Relaxed structures from a DFT study of these cases:
- RuO4 adsorbed on a full inhibitor layer of butylamine (bound by BuNH2 → C4H11N*; 1.7 per nm²) on amorphous Si3N4 with 4.3 NH2 and 4.3 NH per nm²
- the reaction [C4H10N]H* + RuO4 → [C4H10N]ORuO2(OH)* at a full inhibitor layer of butylamine (bound by BuNH2 → C4H11N*; 1.7 per nm²) on amorphous Si3N4 with 4.3 NH2 and 4.3 NH per nm²
- the reaction RuO4 → RuO4* (in which the surface's Si-N bond parts) at a full inhibitor layer of butylamine (bound by BuNH2 → C4H11N*; 1.7 per nm²) on amorphous Si3N4 with 4.3 NH2 and 4.3 NH per nm²
- RuO4 adsorbed on a full inhibitor layer of butylamine (bound by BuNH2 → C4H11N*; 1.7 per nm²), less one molecule per cell, on amorphous Si3N4 with 4.3 NH2 and 4.3 NH per nm²
- the reaction [C4H10N]H* + RuO4 → [C4H10N]ORuO2(OH)* at a full inhibitor layer of butylamine (bound by BuNH2 → C4H11N*; 1.7 per nm²), less one molecule per cell, on amorphous Si3N4 with 4.3 NH2 and 4.3 NH per nm²
- the reaction RuO4 → RuO4* (in which the surface's Si-N bond parts) at a full inhibitor layer of butylamine (bound by BuNH2 → C4H11N*; 1.7 per nm²), less one molecule per cell, on amorphous Si3N4 with 4.3 NH2 and 4.3 NH per nm²

They can include metastable forms and reference structures, such as a clean host or a free molecule. Learned potentials proposed many of the starting structures, and made any amorphous part.

A slab (C4H39N47O4RuSi31), relaxed in r2SCAN+rVV10 with the first 39 atoms held:
126
Lattice="10.7284 0 0 0.5929 10.8538 0 0 0 25" pbc="T T F"
H 2.188 4.547 6
H 5.754 2.33 6.18
H 10.494 4.261 6.169
H 3.997 7.335 6.398
H 6.981 8.052 6.418
H 3.483 2.948 6.589
H 6.258 10.457 6.727
H 5.228 4.859 6.786
Si 1.007 4.577 6.898
H 1.956 8.568 7.009
H 10.335 1.802 7.179
N 3.734 6.919 7.282
Si 5.192 1.868 7.478
N 3.711 2.662 7.536
N 8.811 6.255 7.483
H 2.967 10.382 7.474
N 5.474 0.144 7.553
H 8.732 0.884 7.606
H 11.187 8.916 7.608
N 0.959 6.191 7.706
Si 7.428 7.49 7.714
N 8.138 0.096 7.828
Si 4.791 5.75 7.882
Si 2.231 7.385 7.867
N 10.335 8.554 8.019
N 1.193 3.546 8.275
Si 10.277 6.88 8.401
N 3.258 10.443 8.433
Si 10.619 2.415 8.501
N 6.178 6.616 8.522
Si 6.697 0.455 8.707
N 6.376 2.136 8.839
Si 2.889 3.427 8.774
Si 9.291 9.658 8.783
Si 8.696 4.95 8.914
N 7.897 8.588 8.904
N 9.094 3.269 8.985
N 3.942 4.813 9.137
N 2.371 7.853 9.543
Si 2.155 0.758 9.619
N 0.442 1.086 9.556
Si 3.51 9.229 9.599
Si 7.528 3.013 9.772
N 9.808 5.978 9.783
N 7.286 4.726 9.924
N 3.06 2.171 10.052
N 5.046 8.73 10.122
Si 6.477 6.237 10.245
Si 6.738 9.001 10.152
N 7.011 10.705 10.309
N 9.556 10.453 10.383
N 3.068 10.418 10.79
Si 10.46 0.163 10.943
Si 4.019 4.971 10.866
Si 1.999 6.985 11.097
Si 7.732 0.458 11.247
N 8.089 2.188 11.188
N 7.084 7.66 11.218
N 2.396 5.279 11.321
N 5.071 6.233 11.277
Si 10.051 5.69 11.431
N 4.657 3.576 11.632
N 10.598 4.06 11.69
Si 4.768 7.945 11.678
Si 3.644 2.227 11.787
N 0.757 9.553 11.801
N 0.435 6.948 11.85
N 3.048 7.995 12.02
Si 9.544 2.716 12.126
Si 2.393 9.599 12.089
N 10.511 1.289 12.266
H 5.424 3.712 12.277
Si 1.472 4.204 12.376
N 8.663 5.832 12.403
N 2.194 2.648 12.634
Si 7.95 7.36 12.715
Si 10.621 8.372 12.7
N 7.416 0.307 12.921
N 4.516 1.071 12.945
N 5.165 9.092 12.975
H 8.51 5.093 13.077
N 9.039 8.555 13.117
H 8.271 10.198 13.238
Si 1.207 1.384 13.315
N 2.671 10.747 13.32
Si 6.122 1.176 13.597
Si 4.332 10.496 13.582
N 9.079 3.175 13.748
H 5.643 8.581 13.73
N 6.351 2.782 14.049
N 1.29 4.811 13.998
H 6.193 6.35 13.973
H 7.262 3.245 14.055
H 9.821 3.747 14.148
H 0.993 5.778 14.091
N 6.844 7.122 14.058
H 9.036 2.341 14.323
H 5.562 3.347 14.315
N 0.7 8.251 14.382
O 2.021 8.609 14.471
H 2.108 4.677 14.581
N 0.866 1.778 14.928
H 7.323 7.043 14.945
H 7.413 10.272 15.101
H 10.905 8.649 15.163
O 4.305 10.19 15.247
N 6.162 0.185 15.253
H 0.855 2.731 15.251
H 5.831 10.585 15.446
H 0.693 1.08 15.634
H 8.438 1.625 15.882
Ru 2.843 9.147 16.056
C 6.529 0.894 16.52
H 6.05 1.872 16.494
H 8.505 0.047 16.643
O 1.558 10.144 16.615
C 8.025 1.032 16.701
O 3.336 7.749 16.854
H 6.098 0.323 17.348
H 10.228 2.622 17.408
C 8.372 1.697 18.028
H 10.429 1.007 18.083
H 7.834 2.648 18.103
C 9.867 1.938 18.18
H 8.008 1.072 18.85
H 10.101 2.378 19.15

A slab (C4H39N47O4RuSi31), relaxed in r2SCAN+rVV10 with the first 39 atoms held:
126
Lattice="10.7284 0 0 0.5929 10.8538 0 0 0 25" pbc="T T F"
H 2.188 4.547 6
H 5.754 2.33 6.18
H 10.494 4.261 6.169
H 3.997 7.335 6.398
H 6.981 8.052 6.418
H 3.483 2.948 6.589
H 6.258 10.457 6.727
H 5.228 4.859 6.786
Si 1.007 4.577 6.898
H 1.956 8.568 7.009
H 10.335 1.802 7.179
N 3.734 6.919 7.282
Si 5.192 1.868 7.478
N 3.711 2.662 7.536
N 8.811 6.255 7.483
H 2.967 10.382 7.474
N 5.474 0.144 7.553
H 8.732 0.884 7.606
H 11.187 8.916 7.608
N 0.959 6.191 7.706
Si 7.428 7.49 7.714
N 8.138 0.096 7.828
Si 4.791 5.75 7.882
Si 2.231 7.385 7.867
N 10.335 8.554 8.019
N 1.193 3.546 8.275
Si 10.277 6.88 8.401
N 3.258 10.443 8.433
Si 10.619 2.415 8.501
N 6.178 6.616 8.522
Si 6.697 0.455 8.707
N 6.376 2.136 8.839
Si 2.889 3.427 8.774
Si 9.291 9.658 8.783
Si 8.696 4.95 8.914
N 7.897 8.588 8.904
N 9.094 3.269 8.985
N 3.942 4.813 9.137
N 2.371 7.853 9.543
N 0.45 1.088 9.549
Si 2.165 0.758 9.618
Si 3.518 9.23 9.598
Si 7.528 3.015 9.774
N 9.812 5.976 9.788
N 7.286 4.726 9.925
N 3.058 2.174 10.045
N 5.044 8.713 10.117
Si 6.469 6.232 10.244
Si 6.733 8.997 10.151
N 7.001 10.703 10.308
N 9.543 10.47 10.372
N 3.113 10.435 10.801
Si 10.452 0.177 10.909
Si 4.015 4.961 10.867
Si 2.008 6.97 11.1
Si 7.721 0.462 11.244
N 8.089 2.192 11.191
N 7.077 7.65 11.21
N 2.389 5.258 11.323
N 5.064 6.225 11.278
Si 10.056 5.678 11.437
N 4.641 3.568 11.631
N 10.595 4.044 11.703
Si 4.767 7.934 11.682
N 0.779 9.549 11.685
Si 3.642 2.211 11.777
N 0.448 6.935 11.862
N 3.043 7.987 12.039
Si 9.54 2.7 12.145
Si 2.402 9.59 12.063
N 10.499 1.261 12.266
H 5.409 3.693 12.28
Si 1.476 4.163 12.378
N 8.673 5.84 12.413
N 2.177 2.587 12.63
Si 10.618 8.401 12.595
Si 7.961 7.375 12.697
N 7.402 0.336 12.917
N 4.513 1.077 12.931
N 9.044 8.598 13.022
N 5.177 9.086 12.957
H 8.525 5.118 13.105
H 8.239 10.23 13.244
Si 1.193 1.315 13.317
N 2.656 10.653 13.37
Si 6.12 1.235 13.58
Si 4.358 10.489 13.576
H 5.728 8.618 13.691
N 9.103 3.154 13.775
N 6.347 2.871 13.922
H 7.275 3.294 13.992
N 1.33 4.75 14.009
H 1.136 5.741 14.109
H 6.201 6.469 14.072
N 6.902 7.199 14.076
H 9.839 3.74 14.166
H 5.587 3.415 14.3
N 0.655 8.51 14.28
H 9.042 2.337 14.374
H 2.143 4.545 14.578
O 1.655 7.888 14.806
N 0.766 1.631 14.944
H 10.937 9.161 14.938
H 7.384 7.189 14.964
H 7.419 10.397 15.13
O 4.456 10.293 15.23
N 6.225 0.354 15.277
H 0.826 2.579 15.288
H 5.871 10.8 15.503
H 1.073 0.953 15.629
H 8.817 1.113 15.943
Ru 3.178 8.933 15.883
O 4.054 7.507 16.047
H 6.567 2.162 16.298
C 6.721 1.098 16.478
O 1.93 9.819 16.62
C 8.179 0.809 16.78
H 8.916 10.58 16.894
H 6.098 0.803 17.327
H 10.717 1.779 17.584
H 8.402 2.583 17.971
C 8.624 1.513 18.057
H 10.367 0.258 18.388
C 10.103 1.317 18.357
H 8.021 1.143 18.894
H 10.373 1.763 19.315

A slab (C4H39N47Si31), relaxed in r2SCAN+rVV10 with the first 39 atoms held:
121
Lattice="10.7284 0 0 0.5929 10.8538 0 0 0 25" pbc="T T F"
H 2.188 4.547 6
H 5.754 2.33 6.18
H 10.494 4.261 6.169
H 3.997 7.335 6.398
H 6.981 8.052 6.418
H 3.483 2.948 6.589
H 6.258 10.457 6.727
H 5.228 4.859 6.786
Si 1.007 4.577 6.898
H 1.956 8.568 7.009
H 10.335 1.802 7.179
N 3.734 6.919 7.282
Si 5.192 1.868 7.478
N 3.711 2.662 7.536
N 8.811 6.255 7.483
H 2.967 10.382 7.474
N 5.474 0.144 7.553
H 8.732 0.884 7.606
H 11.187 8.916 7.608
N 0.959 6.191 7.706
Si 7.428 7.49 7.714
N 8.138 0.096 7.828
Si 4.791 5.75 7.882
Si 2.231 7.385 7.867
N 10.335 8.554 8.019
N 1.193 3.546 8.275
Si 10.277 6.88 8.401
N 3.258 10.443 8.433
Si 10.619 2.415 8.501
N 6.178 6.616 8.522
Si 6.697 0.455 8.707
N 6.376 2.136 8.839
Si 2.889 3.427 8.774
Si 9.291 9.658 8.783
Si 8.696 4.95 8.914
N 7.897 8.588 8.904
N 9.094 3.269 8.985
N 3.942 4.813 9.137
N 2.371 7.853 9.543
Si 2.191 0.775 9.609
N 0.474 1.08 9.578
Si 3.501 9.244 9.626
Si 7.547 2.992 9.77
N 9.812 5.949 9.781
N 7.274 4.704 9.917
N 3.042 2.228 10.006
N 5.029 8.683 10.053
Si 6.721 8.964 10.11
Si 6.473 6.224 10.225
N 7.021 10.666 10.295
N 9.581 10.434 10.404
Si 3.943 5.063 10.847
N 3.263 10.511 10.819
Si 10.516 0.107 10.963
Si 1.939 7.051 11.133
N 8.077 2.144 11.196
N 5.052 6.254 11.224
N 7.083 7.632 11.165
Si 7.726 0.406 11.269
N 2.321 5.316 11.301
Si 10.019 5.674 11.445
Si 3.607 2.386 11.65
Si 4.746 7.902 11.637
N 4.56 3.752 11.722
H 5.563 3.688 11.811
N 10.566 4.037 11.771
N 11.086 6.966 11.837
N 0.845 9.536 11.789
Si 9.525 2.674 12.163
N 3.06 7.965 12.153
N 10.515 1.245 12.298
Si 4.17 10.57 12.268
N 4.531 1.118 12.359
Si 1.466 4.226 12.407
N 8.607 5.793 12.391
N 2.194 2.638 12.613
H 6.168 9.498 12.621
Si 7.895 7.318 12.703
Si 10.53 8.413 12.694
N 5.192 9.224 12.719
N 7.241 0.254 12.943
Si 2.075 9.222 12.95
H 8.518 5.099 13.124
N 8.933 8.566 13.068
Si 1.248 1.335 13.27
H 8.163 10.179 13.315
Si 5.871 1.149 13.423
N 2.856 10.716 13.404
N 8.904 3.046 13.752
H 6.106 6.229 13.786
H 6.984 3.143 14.045
H 5.317 3.336 13.967
N 1.548 4.933 13.974
N 6.796 6.942 13.995
N 0.935 8.605 14.045
N 6.077 2.68 14.094
H 1.239 5.892 14.051
H 8.632 2.179 14.209
H 9.641 3.44 14.329
H 6.329 7.687 14.487
H 1.203 4.375 14.743
H 5.896 10.007 14.706
H 4.15 0.253 14.843
H 1.068 7.961 14.807
N 5.172 0.15 14.897
N 0.763 1.826 14.861
H 0.095 1.203 15.301
H 7.84 9.17 15.352
H 1.535 1.956 15.503
H 7.711 0.738 15.753
H 10.138 9.733 15.929
C 5.643 0.502 16.272
H 5.464 1.57 16.394
C 8.03 9.541 16.365
C 7.108 0.171 16.472
H 9.697 8.186 16.619
C 9.493 9.257 16.671
H 7.383 8.975 17.048
H 5.618 10.801 16.984
H 7.389 0.54 17.464
H 9.768 9.615 17.667

A slab (C4H39N47O4RuSi31), relaxed in r2SCAN+rVV10 with the first 39 atoms held:
126
Lattice="10.7284 0 0 0.5929 10.8538 0 0 0 25" pbc="T T F"
H 2.188 4.547 6
H 5.754 2.33 6.18
H 10.494 4.261 6.169
H 3.997 7.335 6.398
H 6.981 8.052 6.418
H 3.483 2.948 6.589
H 6.258 10.457 6.727
H 5.228 4.859 6.786
Si 1.007 4.577 6.898
H 1.956 8.568 7.009
H 10.335 1.802 7.179
N 3.734 6.919 7.282
Si 5.192 1.868 7.478
N 3.711 2.662 7.536
N 8.811 6.255 7.483
H 2.967 10.382 7.474
N 5.474 0.144 7.553
H 8.732 0.884 7.606
H 11.187 8.916 7.608
N 0.959 6.191 7.706
Si 7.428 7.49 7.714
N 8.138 0.096 7.828
Si 4.791 5.75 7.882
Si 2.231 7.385 7.867
N 10.335 8.554 8.019
N 1.193 3.546 8.275
Si 10.277 6.88 8.401
N 3.258 10.443 8.433
Si 10.619 2.415 8.501
N 6.178 6.616 8.522
Si 6.697 0.455 8.707
N 6.376 2.136 8.839
Si 2.889 3.427 8.774
Si 9.291 9.658 8.783
Si 8.696 4.95 8.914
N 7.897 8.588 8.904
N 9.094 3.269 8.985
N 3.942 4.813 9.137
N 2.371 7.853 9.543
Si 2.196 0.777 9.611
N 0.477 1.078 9.577
Si 3.503 9.242 9.622
Si 7.536 2.996 9.784
N 9.816 5.949 9.78
N 7.281 4.71 9.914
N 3.042 2.233 10.011
N 5.03 8.666 10.043
Si 6.723 8.963 10.11
Si 6.477 6.218 10.233
N 7.019 10.665 10.292
N 9.581 10.431 10.407
Si 3.958 5.051 10.84
N 3.278 10.51 10.813
Si 10.518 0.106 10.963
Si 1.947 7.048 11.134
N 8.088 2.141 11.198
N 5.059 6.244 11.247
N 7.085 7.632 11.167
Si 7.723 0.407 11.267
N 2.336 5.318 11.303
Si 10.026 5.669 11.443
Si 3.629 2.382 11.648
N 4.638 3.703 11.602
Si 4.747 7.9 11.634
N 10.58 4.037 11.777
N 11.092 6.964 11.837
N 0.851 9.532 11.786
Si 9.533 2.671 12.165
N 3.063 7.965 12.156
N 10.528 1.246 12.296
H 5.313 3.865 12.332
Si 4.176 10.572 12.266
N 4.539 1.115 12.376
Si 1.484 4.224 12.41
N 8.614 5.795 12.386
N 2.217 2.638 12.628
H 6.174 9.489 12.637
Si 7.901 7.32 12.703
Si 10.538 8.41 12.694
N 5.194 9.224 12.697
N 7.232 0.242 12.934
Si 2.081 9.228 12.954
H 8.51 5.096 13.112
N 8.941 8.567 13.069
Si 1.257 1.334 13.279
H 8.162 10.169 13.304
Si 5.873 1.126 13.449
N 2.861 10.717 13.397
N 8.914 3.048 13.753
H 6.045 6.34 13.812
N 1.576 4.936 13.978
N 6.812 6.97 14.002
N 0.942 8.596 14.035
H 7.001 3.138 14.073
H 1.226 5.881 14.065
H 8.647 2.194 14.234
N 6.12 2.632 14.166
H 9.64 3.471 14.324
H 5.339 3.215 14.428
H 6.498 7.709 14.611
H 5.575 10.004 14.618
H 1.258 4.357 14.745
N 5.089 0.146 14.875
H 4.108 0.458 14.853
N 0.756 1.799 14.868
H 1.022 8.071 14.888
H 8.14 0.085 15.233
H 10.747 1.213 15.244
H 4.267 7.786 15.452
H 1.504 1.803 15.552
O 4.726 8.588 15.739
H 7.139 9.2 16.145
H 9.609 8.812 16.157
C 5.52 0.234 16.306
C 8.653 10.734 16.304
H 5.801 1.28 16.477
H 10.734 10.121 16.474
C 7.275 10.169 16.635
C 9.737 9.748 16.706
H 8.192 0.835 16.827
O 2.327 9.802 16.797
O 4.398 0.035 17.137
Ru 3.882 9.348 17.259
H 7.219 9.984 17.711
H 9.692 9.534 17.777
O 4.288 8.456 18.62

A slab (C4H39N47O4RuSi31), relaxed in r2SCAN+rVV10 with the first 39 atoms held:
126
Lattice="10.7284 0 0 0.5929 10.8538 0 0 0 25" pbc="T T F"
H 2.188 4.547 6
H 5.754 2.33 6.18
H 10.494 4.261 6.169
H 3.997 7.335 6.398
H 6.981 8.052 6.418
H 3.483 2.948 6.589
H 6.258 10.457 6.727
H 5.228 4.859 6.786
Si 1.007 4.577 6.898
H 1.956 8.568 7.009
H 10.335 1.802 7.179
N 3.734 6.919 7.282
Si 5.192 1.868 7.478
N 3.711 2.662 7.536
N 8.811 6.255 7.483
H 2.967 10.382 7.474
N 5.474 0.144 7.553
H 8.732 0.884 7.606
H 11.187 8.916 7.608
N 0.959 6.191 7.706
Si 7.428 7.49 7.714
N 8.138 0.096 7.828
Si 4.791 5.75 7.882
Si 2.231 7.385 7.867
N 10.335 8.554 8.019
N 1.193 3.546 8.275
Si 10.277 6.88 8.401
N 3.258 10.443 8.433
Si 10.619 2.415 8.501
N 6.178 6.616 8.522
Si 6.697 0.455 8.707
N 6.376 2.136 8.839
Si 2.889 3.427 8.774
Si 9.291 9.658 8.783
Si 8.696 4.95 8.914
N 7.897 8.588 8.904
N 9.094 3.269 8.985
N 3.942 4.813 9.137
N 2.371 7.853 9.543
Si 2.197 0.777 9.612
N 0.478 1.077 9.578
Si 3.503 9.242 9.623
Si 7.536 2.996 9.784
N 9.816 5.948 9.78
N 7.281 4.71 9.915
N 3.043 2.233 10.011
N 5.029 8.665 10.045
Si 6.722 8.962 10.11
Si 6.477 6.218 10.233
N 7.019 10.664 10.292
N 9.581 10.431 10.407
Si 3.959 5.051 10.84
N 3.279 10.511 10.814
Si 10.519 0.107 10.963
Si 1.946 7.047 11.132
N 8.089 2.14 11.197
N 5.06 6.246 11.249
N 7.091 7.63 11.164
Si 7.722 0.407 11.268
N 2.336 5.318 11.302
Si 10.026 5.667 11.442
Si 3.629 2.381 11.649
N 4.638 3.703 11.601
Si 4.741 7.9 11.636
N 10.581 4.036 11.777
N 11.091 6.963 11.833
N 0.851 9.531 11.784
Si 9.534 2.671 12.166
N 3.059 7.965 12.156
N 10.528 1.245 12.296
H 5.31 3.863 12.335
Si 4.175 10.572 12.269
N 4.538 1.115 12.378
Si 1.485 4.224 12.411
N 8.615 5.793 12.387
N 2.216 2.637 12.627
H 6.172 9.486 12.643
Si 7.899 7.316 12.702
Si 10.539 8.408 12.69
N 5.192 9.222 12.699
N 7.232 0.246 12.935
Si 2.08 9.228 12.956
H 8.513 5.095 13.113
N 8.94 8.567 13.061
Si 1.257 1.334 13.281
H 8.159 10.176 13.31
N 2.859 10.716 13.398
Si 5.872 1.128 13.452
N 8.915 3.05 13.753
H 6.051 6.337 13.823
N 1.579 4.938 13.976
N 6.814 6.975 14.003
N 0.937 8.598 14.033
H 7.002 3.145 14.067
H 1.249 5.89 14.063
H 8.645 2.197 14.236
N 6.121 2.639 14.158
H 9.641 3.472 14.324
H 5.342 3.219 14.433
H 6.502 7.711 14.616
H 5.58 10.01 14.636
H 1.262 4.367 14.749
N 5.099 0.154 14.882
H 4.119 0.468 14.874
N 0.755 1.803 14.868
H 1.005 8.099 14.902
H 8.175 0.107 15.233
H 10.745 1.221 15.247
H 4.322 7.782 15.519
H 1.504 1.809 15.552
O 4.777 8.591 15.79
H 7.177 9.22 16.132
H 9.652 8.84 16.17
C 5.548 0.249 16.311
C 8.685 10.758 16.304
H 5.834 1.295 16.47
H 10.771 10.156 16.477
C 7.309 10.185 16.629
C 9.776 9.78 16.712
H 8.216 0.86 16.826
O 2.367 9.773 16.878
O 4.435 0.058 17.151
Ru 3.941 9.354 17.317
H 7.253 9.989 17.704
H 9.737 9.573 17.784
O 4.376 8.49 18.689

A slab (C4H39N47O4RuSi31), relaxed in r2SCAN+rVV10 with the first 39 atoms held:
126
Lattice="10.7284 0 0 0.5929 10.8538 0 0 0 25" pbc="T T F"
H 2.188 4.547 6
H 5.754 2.33 6.18
H 10.494 4.261 6.169
H 3.997 7.335 6.398
H 6.981 8.052 6.418
H 3.483 2.948 6.589
H 6.258 10.457 6.727
H 5.228 4.859 6.786
Si 1.007 4.577 6.898
H 1.956 8.568 7.009
H 10.335 1.802 7.179
N 3.734 6.919 7.282
Si 5.192 1.868 7.478
N 3.711 2.662 7.536
N 8.811 6.255 7.483
H 2.967 10.382 7.474
N 5.474 0.144 7.553
H 8.732 0.884 7.606
H 11.187 8.916 7.608
N 0.959 6.191 7.706
Si 7.428 7.49 7.714
N 8.138 0.096 7.828
Si 4.791 5.75 7.882
Si 2.231 7.385 7.867
N 10.335 8.554 8.019
N 1.193 3.546 8.275
Si 10.277 6.88 8.401
N 3.258 10.443 8.433
Si 10.619 2.415 8.501
N 6.178 6.616 8.522
Si 6.697 0.455 8.707
N 6.376 2.136 8.839
Si 2.889 3.427 8.774
Si 9.291 9.658 8.783
Si 8.696 4.95 8.914
N 7.897 8.588 8.904
N 9.094 3.269 8.985
N 3.942 4.813 9.137
N 2.371 7.853 9.543
Si 2.207 0.779 9.614
N 0.487 1.084 9.58
Si 3.502 9.243 9.623
Si 7.537 2.997 9.785
N 9.808 5.96 9.777
N 7.288 4.713 9.929
N 3.061 2.232 10.013
N 5.027 8.66 10.026
Si 6.714 8.969 10.106
Si 6.47 6.218 10.234
N 7.019 10.667 10.289
N 9.588 10.435 10.398
Si 3.967 5.033 10.844
N 3.293 10.516 10.817
Si 10.525 0.107 10.96
Si 1.955 7.03 11.128
N 8.096 2.139 11.192
N 5.055 6.239 11.25
N 7.057 7.641 11.183
Si 7.727 0.405 11.262
N 2.345 5.297 11.311
Si 10.019 5.676 11.434
N 4.663 3.692 11.61
Si 4.74 7.9 11.62
Si 3.653 2.371 11.659
N 10.559 4.033 11.716
N 11.105 6.947 11.831
N 0.859 9.532 11.775
N 3.06 7.952 12.143
Si 9.538 2.665 12.152
N 10.544 1.25 12.295
Si 4.177 10.57 12.284
N 4.54 1.107 12.426
H 5.285 3.864 12.387
Si 1.442 4.195 12.371
N 8.641 5.833 12.418
N 2.211 2.638 12.598
H 6.16 9.465 12.646
Si 7.904 7.357 12.697
Si 10.563 8.402 12.675
N 5.177 9.217 12.68
N 7.262 0.235 12.917
Si 2.085 9.21 12.943
H 8.368 5.042 12.985
N 8.973 8.578 13.032
Si 1.29 1.32 13.272
H 8.211 10.173 13.291
N 2.846 10.7 13.392
Si 5.894 1.072 13.487
N 8.967 3.103 13.743
N 1.262 4.757 14.004
H 6 6.593 13.957
N 6.792 7.219 14.027
N 0.947 8.589 14.035
H 7.021 3.076 14.12
H 0.943 5.714 14.095
N 6.145 2.568 14.212
H 9.613 3.729 14.215
H 8.789 2.304 14.34
H 5.378 3.087 14.615
H 2.078 4.614 14.588
H 5.964 9.821 14.574
H 1.09 7.935 14.787
N 0.938 1.717 14.937
H 7.252 7.07 14.915
N 5.925 10.797 14.901
H 0.501 2.628 15.045
H 4.328 0.087 15.078
H 0.363 1.017 15.396
O 3.378 2.968 15.421
H 8.322 9.757 15.49
H 8.011 0.627 15.581
C 8.128 10.644 16.103
C 6.046 0.053 16.216
O 2.821 0.368 16.448
H 5.858 1.054 16.607
H 10.667 9.866 16.618
Ru 2.744 2.049 16.717
H 6.167 10.188 16.889
H 10.035 0.682 17.213
O 1.316 2.648 17.409
C 10.287 10.516 17.411
C 8.765 10.468 17.478
O 3.908 2.286 17.932
H 8.438 9.513 17.9
H 7.809 0.392 18.159
H 10.743 10.206 18.353

A slab (C4H39N47O4RuSi31), relaxed in r2SCAN+rVV10 with the first 39 atoms held:
126
Lattice="10.7284 0 0 0.5929 10.8538 0 0 0 25" pbc="T T F"
H 2.188 4.547 6
H 5.754 2.33 6.18
H 10.494 4.261 6.169
H 3.997 7.335 6.398
H 6.981 8.052 6.418
H 3.483 2.948 6.589
H 6.258 10.457 6.727
H 5.228 4.859 6.786
Si 1.007 4.577 6.898
H 1.956 8.568 7.009
H 10.335 1.802 7.179
N 3.734 6.919 7.282
Si 5.192 1.868 7.478
N 3.711 2.662 7.536
N 8.811 6.255 7.483
H 2.967 10.382 7.474
N 5.474 0.144 7.553
H 8.732 0.884 7.606
H 11.187 8.916 7.608
N 0.959 6.191 7.706
Si 7.428 7.49 7.714
N 8.138 0.096 7.828
Si 4.791 5.75 7.882
Si 2.231 7.385 7.867
N 10.335 8.554 8.019
N 1.193 3.546 8.275
Si 10.277 6.88 8.401
N 3.258 10.443 8.433
Si 10.619 2.415 8.501
N 6.178 6.616 8.522
Si 6.697 0.455 8.707
N 6.376 2.136 8.839
Si 2.889 3.427 8.774
Si 9.291 9.658 8.783
Si 8.696 4.95 8.914
N 7.897 8.588 8.904
N 9.094 3.269 8.985
N 3.942 4.813 9.137
N 2.371 7.853 9.543
Si 2.208 0.78 9.615
N 0.487 1.083 9.579
Si 3.502 9.244 9.624
Si 7.537 2.996 9.785
N 9.807 5.96 9.777
N 7.288 4.713 9.928
N 3.062 2.232 10.012
N 5.027 8.658 10.027
Si 6.714 8.969 10.107
Si 6.47 6.217 10.234
N 7.019 10.666 10.29
N 9.587 10.434 10.399
Si 3.968 5.033 10.845
N 3.293 10.516 10.816
Si 10.525 0.108 10.96
Si 1.956 7.028 11.127
N 8.096 2.138 11.191
N 7.06 7.641 11.183
Si 7.726 0.405 11.264
N 2.345 5.297 11.311
N 5.056 6.24 11.251
Si 10.019 5.673 11.434
N 4.663 3.691 11.609
Si 4.739 7.9 11.621
Si 3.65 2.371 11.659
N 10.559 4.032 11.715
N 11.105 6.946 11.829
N 0.859 9.531 11.773
N 3.058 7.952 12.143
Si 9.538 2.664 12.153
N 10.543 1.249 12.295
Si 4.177 10.571 12.286
N 4.539 1.107 12.424
H 5.278 3.861 12.392
Si 1.443 4.193 12.372
N 8.64 5.83 12.418
N 2.209 2.636 12.596
Si 7.903 7.354 12.696
Si 10.565 8.401 12.67
N 5.175 9.217 12.682
H 6.159 9.464 12.655
N 7.258 0.24 12.919
Si 2.085 9.211 12.942
H 8.374 5.041 12.99
N 8.973 8.579 13.023
Si 1.29 1.32 13.276
H 8.206 10.183 13.3
N 2.845 10.699 13.392
Si 5.89 1.08 13.488
N 8.968 3.104 13.743
N 1.266 4.755 14.004
H 6.008 6.593 13.968
N 6.798 7.222 14.03
N 0.945 8.587 14.031
H 7.019 3.083 14.123
H 0.961 5.715 14.102
N 6.141 2.58 14.203
H 9.618 3.727 14.215
H 8.789 2.305 14.34
H 5.379 3.088 14.63
H 2.073 4.589 14.594
H 5.961 9.835 14.592
H 1.082 7.944 14.793
N 0.939 1.715 14.938
H 7.259 7.087 14.92
N 5.919 10.814 14.908
H 4.321 0.106 15.084
H 0.501 2.623 15.054
H 0.372 1.011 15.402
O 3.392 2.978 15.454
H 8.302 9.755 15.532
H 8.011 0.624 15.579
C 8.116 10.661 16.122
C 6.037 0.088 16.224
O 2.836 0.378 16.469
H 5.858 1.098 16.593
Ru 2.748 2.059 16.749
H 10.639 9.834 16.681
H 6.146 10.242 16.91
H 10.04 0.674 17.204
O 1.31 2.659 17.419
C 10.269 10.525 17.443
C 8.746 10.513 17.503
O 3.895 2.301 17.98
H 8.394 9.581 17.955
H 7.805 0.467 18.157
H 10.712 10.247 18.4
